Relaxed structures: Pnma SrIn2O4(100) on R-3m RbLuO2(0001)

1 cell of SrIn2O4(100) on 4 of RbLuO2(0001), with [010] along [11-20]; the film is strained by +2.8% and +1.3% in the plane and −1.4% along its normal. The learned potential PET-MAD placed the film on the substrate, for up to three pairs of terminations. DFT then relaxed up to 6 Å on each side of the interface, with the rest of the substrate held and the rest of the film rigid, and the same atoms of each slab alone.

The interface (16 In, 12 Lu, 56 O, 12 Rb and 8 Sr atoms), relaxed in r2SCAN+rVV10:
104
Lattice="-1.6832 2.9154 0 -10.0993 -5.8308 0 0 0 51.84" pbc="T T F"
Rb -8.508 -2.971 6.535
Rb -3.459 -0.056 6.535
O -6.786 -3.917 8.415
O -1.737 -1.001 8.415
O -10.064 -3.865 8.495
O -5.014 -0.95 8.495
Lu -6.725 -1.937 9.495
Lu -1.675 0.978 9.495
Lu -8.432 -4.866 9.599
Lu -3.382 -1.951 9.599
O -8.401 -2.906 10.723
O -5.076 -2.93 10.687
O -3.351 0.009 10.723
O -0.026 -0.015 10.687
Rb -10.099 -3.887 12.773
Rb -6.733 -3.887 12.773
Rb -5.05 -0.972 12.773
Rb -1.683 -0.972 12.773
O -8.416 -4.859 14.884
O -6.733 -1.944 14.884
O -3.366 -1.944 14.884
O -1.683 0.972 14.884
Lu -8.416 -2.915 15.995
Lu -5.05 -2.915 15.995
Lu -3.366 0 15.995
Lu 0 0 15.995
O -10.099 -3.887 17.106
O -6.733 -3.887 17.106
O -5.05 -0.972 17.106
O -1.683 -0.972 17.106
Rb -8.416 -4.859 19.217
Rb -6.733 -1.944 19.217
Rb -3.366 -1.944 19.217
Rb -1.683 0.972 19.217
O -6.723 0.005 21.206
O -8.469 -2.947 21.302
O -3.307 0.033 21.381
O -1.725 2.89 21.468
Lu -5.059 -0.978 22.314
Lu -8.425 -0.978 22.371
Lu -10.094 -3.886 22.55
Lu -3.396 1.925 22.542
O -6.711 -1.932 23.377
O -10.05 -1.916 23.542
O -5.124 0.927 23.486
O -1.701 0.96 23.808
Rb -5.162 -1.041 25.423
Rb -8.137 -2.754 25.5
Sr -2.31 2.552 25.815
O -10.178 -3.934 26.777
O -3.077 0.166 27.337
O -8.468 -1.003 27.788
In -10.358 -2.094 28.032
In -5.023 0.986 28.073
O -5.323 -1.131 28.384
O -1.913 2.782 29
In -7.182 -2.205 29.111
O -9.054 -3.286 29.437
In -2.086 0.738 29.45
O -4.222 1.449 29.912
O -7.426 -0.402 30.569
Sr -4.839 -0.852 31.047
Sr -10.625 -2.252 31.162
O -1.537 1.058 31.516
O -8.473 -2.953 32.301
In -6.351 -3.666 32.705
O -4.813 1.101 32.709
In -1.268 -0.727 32.792
O -6.078 -1.565 33.274
O -11.3 -2.648 33.686
In -4.327 -0.571 34.168
O -2.465 0.516 34.249
In -9.342 -3.463 34.252
O -8.905 -1.259 34.657
O -5.731 0.559 35.486
Sr -6.73 -1.947 35.84
Sr -2.521 2.426 35.965
O -9.94 -3.813 36.319
O -3.013 0.199 37.148
In -10.22 -2.027 37.638
O -8.357 -0.942 37.557
In -5.134 0.91 37.553
O -5.409 -1.19 38.12
O -0.187 -0.106 38.532
In -7.16 -2.183 39.015
O -9.02 -3.273 39.096
In -2.145 0.708 39.101
O -4.265 1.421 39.505
O -5.758 -3.322 40.299
Sr -4.714 -0.784 40.706
Sr -10.762 -2.326 40.762
O -1.533 1.059 41.184
O -8.467 -2.947 41.974
In -8.044 -0.761 42.306
O -4.885 1.062 42.413
In -2.969 2.168 42.692
O -6.177 -1.627 42.921
O -11.22 -2.592 43.333
In -9.37 -3.466 43.826
In -4.325 -0.558 43.89
O -2.519 0.483 43.908
O -9.016 -1.324 44.541
O -5.997 0.417 45.05
Sr -6.633 -1.894 45.295

The strained slab of Pnma SrIn2O4(100) alone (16 In, 32 O and 8 Sr atoms), relaxed in r2SCAN+rVV10:
56
Lattice="-1.6832 2.9154 0 -10.0993 -5.8308 0 0 0 32" pbc="T T F"
Sr -2.444 2.475 6.619
O -10.213 -3.954 6.853
O -3.124 0.14 7.379
In -10.232 -2.021 8.028
O -8.421 -0.976 7.986
In -3.485 -2.012 8.09
O -5.338 -1.138 8.563
O -0.292 -0.169 8.982
In -7.181 -2.203 9.214
O -9.096 -3.309 9.497
In -2.155 0.699 9.6
O -2.58 -1.489 9.93
O -5.74 -3.313 10.71
Sr -4.871 -0.867 11.145
Sr -10.613 -2.243 11.211
O -1.544 1.057 11.602
O -8.477 -2.952 12.398
In -6.356 -3.665 12.803
O -4.817 1.102 12.806
In -1.272 -0.726 12.889
O -6.082 -1.564 13.371
O -11.304 -2.647 13.783
In -9.347 -3.462 14.35
In -4.331 -0.57 14.265
O -2.47 0.517 14.347
O -8.909 -1.258 14.755
O -5.736 0.559 15.584
Sr -6.734 -1.946 15.938
Sr -2.525 2.427 16.063
O -9.944 -3.812 16.416
O -3.018 0.2 17.246
In -10.224 -2.026 17.735
O -8.362 -0.941 17.654
In -5.139 0.911 17.65
O -5.413 -1.189 18.218
O -0.191 -0.105 18.629
In -7.164 -2.183 19.113
O -9.025 -3.272 19.194
In -2.149 0.709 19.198
O -4.27 1.422 19.602
O -5.762 -3.322 20.396
Sr -4.719 -0.783 20.803
Sr -9.083 -5.241 20.859
O -1.538 1.06 21.281
O -8.471 -2.946 22.072
In -6.365 -3.675 22.404
O -4.89 1.063 22.51
In -2.974 2.169 22.79
O -6.181 -1.626 23.018
O -9.542 -5.506 23.43
In -9.375 -3.466 23.923
In -4.33 -0.557 23.988
O -2.524 0.484 24.006
O -9.02 -1.323 24.638
O -6.001 0.418 25.148
Sr -6.638 -1.893 25.392

The interface (16 In, 12 Lu, 56 O, 12 Rb and 8 Sr atoms), relaxed in r2SCAN+rVV10:
104
Lattice="-1.6832 2.9154 0 -10.0993 -5.8308 0 0 0 53.76" pbc="T T F"
Rb -8.508 -2.971 7.233
Rb -3.459 -0.056 7.233
O -6.786 -3.917 9.113
O -1.737 -1.001 9.113
O -10.064 -3.865 9.193
O -5.014 -0.95 9.193
Lu -6.725 -1.937 10.193
Lu -1.675 0.978 10.193
Lu -8.432 -4.866 10.297
Lu -3.382 -1.951 10.297
O -8.401 -2.906 11.421
O -5.076 -2.93 11.385
O -3.351 0.009 11.421
O -0.026 -0.015 11.385
Rb -10.099 -3.887 13.471
Rb -6.733 -3.887 13.471
Rb -5.05 -0.972 13.471
Rb -1.683 -0.972 13.471
O -8.416 -4.859 15.582
O -6.733 -1.944 15.582
O -3.366 -1.944 15.582
O -1.683 0.972 15.582
Lu -8.416 -2.915 16.693
Lu -5.05 -2.915 16.693
Lu -3.366 0 16.693
Lu 0 0 16.693
O -10.099 -3.887 17.804
O -6.733 -3.887 17.804
O -5.05 -0.972 17.804
O -1.683 -0.972 17.804
Rb -8.416 -4.859 19.915
Rb -6.733 -1.944 19.915
Rb -3.366 -1.944 19.915
Rb -1.683 0.972 19.915
O -11.759 -2.91 22.018
O -8.426 -2.93 21.991
O -5.037 -2.9 22.026
O -3.387 -0.003 21.981
Lu -8.408 -0.977 23.108
Lu -1.682 -0.96 23.09
Lu -10.103 -3.9 23.199
Lu -5.068 -0.971 23.2
O -1.721 0.954 24.145
O -6.768 -1.967 24.163
O -10.052 -1.942 24.213
O -3.336 -1.898 24.203
Rb -8.268 -3.039 26.25
Rb -3.39 0.207 26.208
O -4.463 -1.302 28.206
O -9.79 -2.332 28.552
In -6.394 -0.45 28.689
In -1.475 2.451 28.795
O -6.7 -2.549 29.129
O -3.167 1.431 29.532
In -8.468 -3.531 29.873
O -10.387 -4.643 30.129
In -3.445 -0.683 30.057
O -5.521 0.055 30.582
O -8.77 -1.788 31.29
Sr -6.106 -2.214 31.704
Sr -1.893 2.184 31.877
O -2.844 -0.326 32.149
O -9.806 -4.336 32.997
In -9.363 -2.146 33.378
O -6.147 -0.281 33.382
In -4.276 0.789 33.463
O -7.407 -2.958 33.946
O -2.54 1.807 34.357
In -5.671 -1.939 34.84
O -3.797 -0.872 34.922
In -0.583 0.994 34.926
O -10.24 -2.643 35.33
O -7.077 -0.804 36.159
Sr -8.063 -3.33 36.515
Sr -3.856 1.043 36.636
O -1.186 0.654 36.992
O -4.348 -1.186 37.82
O -9.689 -2.329 38.229
In -6.475 -0.465 38.225
In -1.462 2.433 38.311
O -6.747 -2.567 38.793
O -3.199 1.414 39.206
In -8.484 -3.586 39.688
O -10.356 -4.654 39.769
In -3.471 -0.689 39.772
O -5.599 0.035 40.177
O -8.76 -1.805 41.006
Sr -6.091 -2.193 41.36
Sr -1.883 2.179 41.485
O -2.901 -0.355 41.836
O -9.791 -4.334 42.705
In -9.357 -2.142 43.044
O -6.109 -0.266 43.078
In -4.264 0.799 43.176
O -7.392 -2.952 43.559
O -2.5 1.818 43.928
In -5.637 -1.939 44.544
In -10.66 -4.836 44.642
O -3.788 -0.87 44.725
O -10.126 -2.589 45.058
O -7.203 -0.901 45.755
Sr -7.952 -3.278 45.98
Sr -3.5 1.242 46.265
O -1.338 0.548 46.48

The strained slab of Pnma SrIn2O4(100) alone (16 In, 32 O and 8 Sr atoms), relaxed in r2SCAN+rVV10:
56
Lattice="-1.6832 2.9154 0 -10.0993 -5.8308 0 0 0 32" pbc="T T F"
O -4.458 -1.253 6.868
O -9.821 -2.406 7.193
In -6.36 -0.408 7.322
In -1.432 2.437 7.608
O -6.651 -2.519 7.851
O -3.116 1.465 8.2
In -8.404 -3.532 8.468
In -3.44 -0.666 8.686
O -10.35 -4.655 8.86
O -5.482 0.099 9.244
O -8.774 -1.802 9.935
Sr -6.095 -2.197 10.35
Sr -1.889 2.177 10.601
O -2.828 -0.313 10.805
O -9.803 -4.337 11.676
In -9.359 -2.143 12.039
O -6.143 -0.278 12.043
In -4.272 0.792 12.124
O -7.402 -2.955 12.606
O -2.536 1.811 13.018
In -5.666 -1.936 13.501
O -3.793 -0.869 13.582
In -0.579 0.998 13.587
O -10.235 -2.64 13.991
O -7.073 -0.801 14.82
Sr -8.059 -3.327 15.176
Sr -3.851 1.047 15.296
O -1.182 0.657 15.653
O -4.343 -1.183 16.481
O -9.685 -2.326 16.889
In -6.47 -0.462 16.886
In -1.458 2.436 16.972
O -6.743 -2.564 17.454
O -3.194 1.417 17.866
In -8.479 -3.583 18.348
O -10.352 -4.651 18.43
In -3.467 -0.686 18.432
O -5.595 0.038 18.838
O -8.756 -1.802 19.667
Sr -6.086 -2.19 20.021
Sr -1.879 2.182 20.146
O -2.897 -0.352 20.497
O -9.787 -4.331 21.366
In -9.353 -2.139 21.705
O -6.104 -0.263 21.739
In -4.26 0.802 21.837
O -7.388 -2.949 22.22
O -2.496 1.821 22.589
In -5.633 -1.936 23.205
In -10.655 -4.833 23.302
O -3.784 -0.867 23.385
O -10.122 -2.586 23.718
O -7.199 -0.898 24.415
Sr -7.947 -3.275 24.64
Sr -3.496 1.245 24.926
O -1.334 0.552 25.141

The interface (16 In, 12 Lu, 56 O, 12 Rb and 8 Sr atoms), relaxed in r2SCAN+rVV10:
104
Lattice="-1.6832 2.9154 0 -10.0993 -5.8308 0 0 0 51.84" pbc="T T F"
Rb -8.508 -2.971 6.521
Rb -3.459 -0.056 6.521
O -6.786 -3.917 8.4
O -1.737 -1.001 8.4
O -10.064 -3.865 8.481
O -5.014 -0.95 8.481
Lu -6.725 -1.937 9.48
Lu -1.675 0.978 9.48
Lu -8.432 -4.866 9.585
Lu -3.382 -1.951 9.585
O -8.401 -2.906 10.709
O -5.076 -2.93 10.672
O -3.351 0.009 10.709
O -0.026 -0.015 10.672
Rb -10.099 -3.887 12.758
Rb -6.733 -3.887 12.758
Rb -5.05 -0.972 12.758
Rb -1.683 -0.972 12.758
O -8.416 -4.859 14.869
O -6.733 -1.944 14.869
O -3.366 -1.944 14.869
O -1.683 0.972 14.869
Lu -8.416 -2.915 15.98
Lu -5.05 -2.915 15.98
Lu -3.366 0 15.98
Lu 0 0 15.98
O -10.099 -3.887 17.092
O -6.733 -3.887 17.092
O -5.05 -0.972 17.092
O -1.683 -0.972 17.092
Rb -8.416 -4.859 19.203
Rb -6.733 -1.944 19.203
Rb -3.366 -1.944 19.203
Rb -1.683 0.972 19.203
O -8.443 -2.93 21.319
O -5.062 -2.919 21.302
O -3.373 0 21.306
O -10.087 -5.821 21.355
Lu -6.729 -3.883 22.373
Lu -1.679 -0.965 22.411
Lu -10.128 -3.902 22.504
Lu -5.071 -0.98 22.453
O -6.759 -1.957 23.491
O -3.374 -1.941 23.505
O -1.711 0.96 23.531
O -8.391 -4.845 23.591
Rb -8.272 -2.836 25.351
Rb -3.374 0.014 25.381
Sr -10.856 -4.282 27.023
O -1.267 -0.691 27.028
Sr -4.746 -2.688 27.434
O -7.15 -2.129 27.756
O -4.245 -0.455 28.378
O -8.884 -5.08 28.636
In -2.017 -1.117 28.877
In -7.042 -4.013 28.964
O -1.774 0.967 29.532
O -5.303 -3.008 29.909
In -10.123 -3.851 30.224
O -8.287 -2.791 30.385
In -5.029 -0.907 30.413
O -2.909 -1.628 30.773
O -9.785 -5.6 31.593
Sr -2.376 0.62 31.992
Sr -6.623 -3.777 32.12
O -5.618 -1.24 32.454
O -8.779 -3.081 33.282
In -9.223 -5.274 33.687
O -2.338 -1.308 33.691
In -4.211 -2.376 33.773
O -1.08 1.37 34.255
O -5.947 -3.395 34.667
In -2.816 0.351 35.15
In -7.903 -2.583 35.234
O -4.689 -0.718 35.231
O -8.348 -4.775 35.639
O -1.409 -0.784 36.468
Sr -10.522 -4.087 36.822
Sr -4.632 -2.631 36.947
O -7.302 -2.24 37.3
O -4.14 -0.402 38.13
O -8.896 -5.09 38.538
In -2.012 -1.125 38.534
In -7.025 -4.02 38.619
O -1.739 0.978 39.102
O -5.289 -3.002 39.513
In -10.102 -3.833 39.997
O -8.229 -2.766 40.078
In -5.015 -0.9 40.082
O -2.883 -1.62 40.441
O -9.857 -5.641 41.312
Sr -2.381 0.612 41.524
Sr -6.602 -3.763 41.769
O -5.595 -1.238 42.183
O -8.893 -3.142 42.878
O -2.338 -1.305 43.262
In -9.248 -5.291 43.437
In -4.284 -2.426 43.654
O -1.16 1.323 43.916
O -6.043 -3.44 44.268
In -2.835 0.351 44.529
In -8.019 -2.637 44.805
O -4.548 -0.636 44.932
O -8.237 -4.708 45.261

The strained slab of Pnma SrIn2O4(100) alone (16 In, 32 O and 8 Sr atoms), relaxed in r2SCAN+rVV10:
56
Lattice="-1.6832 2.9154 0 -10.0993 -5.8308 0 0 0 32" pbc="T T F"
O -1.275 -0.68 6.851
Sr -10.889 -4.287 7.093
Sr -4.736 -2.678 7.377
O -7.18 -2.146 7.572
O -4.25 -0.454 8.28
O -8.912 -5.09 8.606
In -2.043 -1.123 8.699
In -7.06 -4.02 8.791
O -1.778 0.973 9.4
O -5.309 -3.008 9.776
In -10.114 -3.842 10.158
O -8.274 -2.778 10.253
In -5.026 -0.901 10.304
O -2.909 -1.622 10.64
O -9.8 -5.604 11.494
Sr -2.392 0.617 11.857
Sr -6.627 -3.775 11.977
O -5.624 -1.239 12.335
O -8.786 -3.079 13.164
In -9.229 -5.273 13.568
O -2.345 -1.307 13.572
In -4.217 -2.375 13.655
O -1.086 1.371 14.137
O -5.953 -3.394 14.549
In -2.823 0.352 15.031
In -7.91 -2.582 15.115
O -4.695 -0.717 15.112
O -8.354 -4.774 15.52
O -1.415 -0.783 16.349
Sr -10.529 -4.086 16.703
Sr -4.638 -2.63 16.828
O -7.308 -2.239 17.182
O -4.146 -0.401 18.011
O -8.902 -5.089 18.42
In -2.018 -1.124 18.416
In -7.031 -4.019 18.501
O -1.745 0.979 18.983
O -5.295 -3.001 19.395
In -10.109 -3.832 19.878
O -8.236 -2.765 19.959
In -5.021 -0.899 19.964
O -2.89 -1.619 20.323
O -9.864 -5.641 21.194
Sr -2.388 0.613 21.405
Sr -6.608 -3.762 21.65
O -5.601 -1.237 22.064
O -8.899 -3.141 22.759
O -2.345 -1.304 23.144
In -9.254 -5.29 23.318
In -4.29 -2.425 23.535
O -1.166 1.324 23.797
O -6.049 -3.439 24.15
In -2.841 0.352 24.41
In -8.025 -2.636 24.687
O -4.555 -0.634 24.813
O -8.243 -4.707 25.143
